Relaxed structures from a DFT study of a neutral As atom on Si's site in clean Si(111)-2×2 with adatoms

They can include metastable forms and reference structures, such as a clean host or a free molecule. Learned potentials proposed many of the starting structures, and made any amorphous part.

A slab (AsH12Si122, net moment 1 μB), relaxed in r2SCAN+rVV10 with the first 36 atoms held:
135
Lattice="13.3149 0 0 6.6575 11.5311 0 0 0 27.5" pbc="T T F"
H 4.438 0 6
H 11.096 0 6
H 1.11 1.922 6
H 7.767 1.922 6
H 4.438 3.844 6
H 11.096 3.844 6
H 7.767 5.766 6
H 14.425 5.766 6
H 4.438 7.687 6
H 11.096 7.687 6
H 7.767 9.609 6
H 14.425 9.609 6
Si 4.438 0 7.49
Si 11.096 0 7.49
Si 1.11 1.922 7.49
Si 7.767 1.922 7.49
Si 4.438 3.844 7.49
Si 11.096 3.844 7.49
Si 7.767 5.766 7.49
Si 14.425 5.766 7.49
Si 4.438 7.687 7.49
Si 11.096 7.687 7.49
Si 7.767 9.609 7.49
Si 14.425 9.609 7.49
Si 0 0 8.275
Si 6.657 0 8.275
Si 3.329 1.922 8.275
Si 9.986 1.922 8.275
Si 6.658 3.844 8.275
Si 13.315 3.844 8.275
Si 3.329 5.766 8.275
Si 9.986 5.766 8.275
Si 6.657 7.687 8.275
Si 13.315 7.687 8.275
Si 9.986 9.609 8.275
Si 16.644 9.609 8.275
Si 0.006 0.005 10.621
Si 3.314 1.922 10.619
Si 9.997 1.903 10.637
Si 13.323 3.836 10.62
Si 6.641 3.852 10.625
Si 9.987 5.784 10.625
Si 16.64 5.766 10.633
Si 6.66 7.683 10.619
Si 13.322 7.7 10.619
Si 9.988 9.613 10.633
Si 16.636 9.607 10.621
Si 13.317 11.521 10.62
Si 2.218 0.001 11.431
Si 5.541 1.915 11.36
Si 12.215 1.922 11.429
Si 2.219 3.843 11.431
Si 8.877 3.843 11.37
Si 5.545 5.774 11.428
Si 12.215 5.768 11.359
Si 8.871 7.694 11.428
Si 15.533 7.689 11.431
Si 5.548 9.61 11.365
Si 12.205 9.609 11.431
Si 15.529 11.523 11.429
Si 5.531 1.931 13.685
Si 12.206 5.785 13.685
Si 5.549 9.608 13.692
Si 2.215 0.008 13.792
Si 12.213 1.906 13.788
As 8.875 3.847 13.793
Si 15.525 3.839 13.792
Si 5.539 5.761 13.787
Si 8.885 7.693 13.788
Si 15.529 7.695 13.792
Si 12.214 9.614 13.792
Si 15.544 11.516 13.788
Si 4.456 0.03 14.545
Si 4.446 3.816 14.548
Si 14.39 5.766 14.544
Si 11.116 7.667 14.549
Si 17.769 7.72 14.545
Si 7.73 9.612 14.545
Si 1.11 1.925 14.623
Si 7.697 1.869 14.565
Si 11.177 3.878 14.565
Si 7.737 5.818 14.644
Si 14.422 9.61 14.623
Si 17.775 11.493 14.551
Si 4.48 0.072 16.897
Si 7.699 1.929 16.911
Si 4.476 3.776 16.9
Si 11.123 3.907 16.911
Si 14.34 5.765 16.897
Si 11.135 7.622 16.901
Si 17.789 7.76 16.897
Si 7.688 9.615 16.897
Si 17.792 11.465 16.898
Si 14.421 1.921 16.995
Si 7.773 5.757 17.013
Si 14.427 9.612 16.995
Si 9.989 1.917 17.335
Si 16.64 5.768 17.313
Si 9.986 9.613 17.319
Si 13.316 0.008 17.818
Si 3.319 1.922 17.809
Si 6.654 3.848 17.823
Si 13.32 3.837 17.814
Si 9.984 5.771 17.824
Si 6.659 7.685 17.801
Si 13.319 7.696 17.809
Si 16.636 9.613 17.818
Si 13.318 11.524 17.814
Si 9.984 1.926 19.606
Si 16.643 5.768 19.585
Si 9.985 9.611 19.589
Si 6.612 0.127 20.215
Si 3.473 1.924 20.209
Si 6.611 3.718 20.224
Si 13.226 3.947 20.215
Si 10.118 5.745 20.224
Si 13.24 7.564 20.209
Si 6.589 7.809 20.206
Si 16.773 9.635 20.217
Si 19.887 11.432 20.216
Si 15.58 3.939 20.707
Si 5.44 5.758 20.71
Si 15.591 7.602 20.71
Si 8.937 7.778 20.714
Si 12.099 9.618 20.71
Si 8.923 11.439 20.713
Si 8.954 0.137 20.753
Si 12.048 1.922 20.753
Si 8.954 3.712 20.757
Si 5.552 1.921 21.308
Si 12.205 5.762 21.309
Si 5.548 9.611 21.295
Si 16.64 5.767 21.984
Si 9.987 9.614 21.987
Si 9.986 1.922 22.174

A slab (AsH12Si122, net moment 1 μB), relaxed in r2SCAN+rVV10 with the first 36 atoms held:
135
Lattice="13.3149 0 0 6.6575 11.5311 0 0 0 27.5" pbc="T T F"
H 4.438 0 6
H 11.096 0 6
H 1.11 1.922 6
H 7.767 1.922 6
H 4.438 3.844 6
H 11.096 3.844 6
H 7.767 5.766 6
H 14.425 5.766 6
H 4.438 7.687 6
H 11.096 7.687 6
H 7.767 9.609 6
H 14.425 9.609 6
Si 4.438 0 7.49
Si 11.096 0 7.49
Si 1.11 1.922 7.49
Si 7.767 1.922 7.49
Si 4.438 3.844 7.49
Si 11.096 3.844 7.49
Si 7.767 5.766 7.49
Si 14.425 5.766 7.49
Si 4.438 7.687 7.49
Si 11.096 7.687 7.49
Si 7.767 9.609 7.49
Si 14.425 9.609 7.49
Si 0 0 8.275
Si 6.657 0 8.275
Si 3.329 1.922 8.275
Si 9.986 1.922 8.275
Si 6.658 3.844 8.275
Si 13.315 3.844 8.275
Si 3.329 5.766 8.275
Si 9.986 5.766 8.275
Si 6.657 7.687 8.275
Si 13.315 7.687 8.275
Si 9.986 9.609 8.275
Si 16.644 9.609 8.275
Si 13.317 0.008 10.621
Si 3.3 1.922 10.625
Si 9.991 1.922 10.632
Si 13.316 3.836 10.619
Si 6.672 3.87 10.623
Si 9.979 5.77 10.621
Si 16.641 5.77 10.632
Si 6.664 7.684 10.621
Si 13.32 7.693 10.621
Si 9.984 9.606 10.633
Si 16.636 9.607 10.619
Si 13.328 11.507 10.625
Si 5.549 1.924 11.305
Si 8.883 0 11.427
Si 12.209 1.922 11.43
Si 8.885 3.845 11.426
Si 15.53 3.85 11.427
Si 5.545 5.773 11.427
Si 12.206 5.764 11.364
Si 8.875 7.685 11.433
Si 15.532 7.69 11.43
Si 12.201 9.603 11.43
Si 18.861 9.61 11.364
Si 8.873 11.525 11.43
As 5.546 1.919 13.692
Si 12.205 5.764 13.691
Si 5.546 9.608 13.691
Si 2.2 0.009 13.79
Si 12.21 1.921 13.79
Si 15.515 3.83 13.786
Si 8.875 3.867 13.785
Si 5.569 5.776 13.786
Si 8.876 7.686 13.794
Si 15.53 7.691 13.79
Si 12.222 9.597 13.79
Si 15.532 11.508 13.786
Si 11.115 3.87 14.541
Si 14.391 5.767 14.541
Si 11.113 7.652 14.546
Si 17.766 7.717 14.541
Si 7.728 9.607 14.546
Si 17.771 11.502 14.541
Si 7.788 1.923 14.566
Si 14.418 1.92 14.626
Si 4.428 3.862 14.566
Si 7.772 5.773 14.626
Si 14.427 9.602 14.626
Si 11.082 11.507 14.58
Si 4.48 0.073 16.916
Si 7.677 1.919 16.913
Si 4.48 3.765 16.913
Si 11.133 3.921 16.894
Si 14.341 5.769 16.894
Si 11.135 7.628 16.892
Si 4.486 7.759 16.893
Si 7.695 9.614 16.892
Si 17.798 11.461 16.894
Si 14.421 1.921 16.997
Si 7.772 5.774 16.997
Si 14.425 9.606 16.997
Si 9.991 1.923 17.304
Si 16.642 5.771 17.304
Si 9.986 9.61 17.32
Si 0.005 0.004 17.817
Si 3.313 1.921 17.827
Si 13.317 3.84 17.804
Si 6.666 3.86 17.812
Si 9.983 5.773 17.815
Si 6.665 7.688 17.814
Si 13.316 7.694 17.817
Si 16.639 9.609 17.805
Si 13.322 11.517 17.826
Si 9.983 1.925 19.577
Si 3.331 5.764 19.576
Si 9.992 9.62 19.598
Si 6.571 0.1 20.223
Si 3.461 1.898 20.224
Si 6.584 3.718 20.212
Si 13.243 3.972 20.205
Si 10.12 5.796 20.214
Si 13.227 7.588 20.215
Si 6.617 7.816 20.213
Si 16.793 9.611 20.205
Si 6.615 11.405 20.215
Si 8.924 0.095 20.705
Si 12.1 1.915 20.698
Si 8.937 3.762 20.704
Si 2.28 3.932 20.706
Si 5.445 5.776 20.703
Si 15.581 7.593 20.698
Si 8.96 7.83 20.745
Si 12.049 9.609 20.756
Si 8.956 11.397 20.756
Si 5.547 1.918 21.311
Si 12.204 5.771 21.307
Si 5.556 9.609 21.306
Si 9.986 1.925 21.973
Si 3.332 5.768 21.976
Si 9.987 9.61 22.173
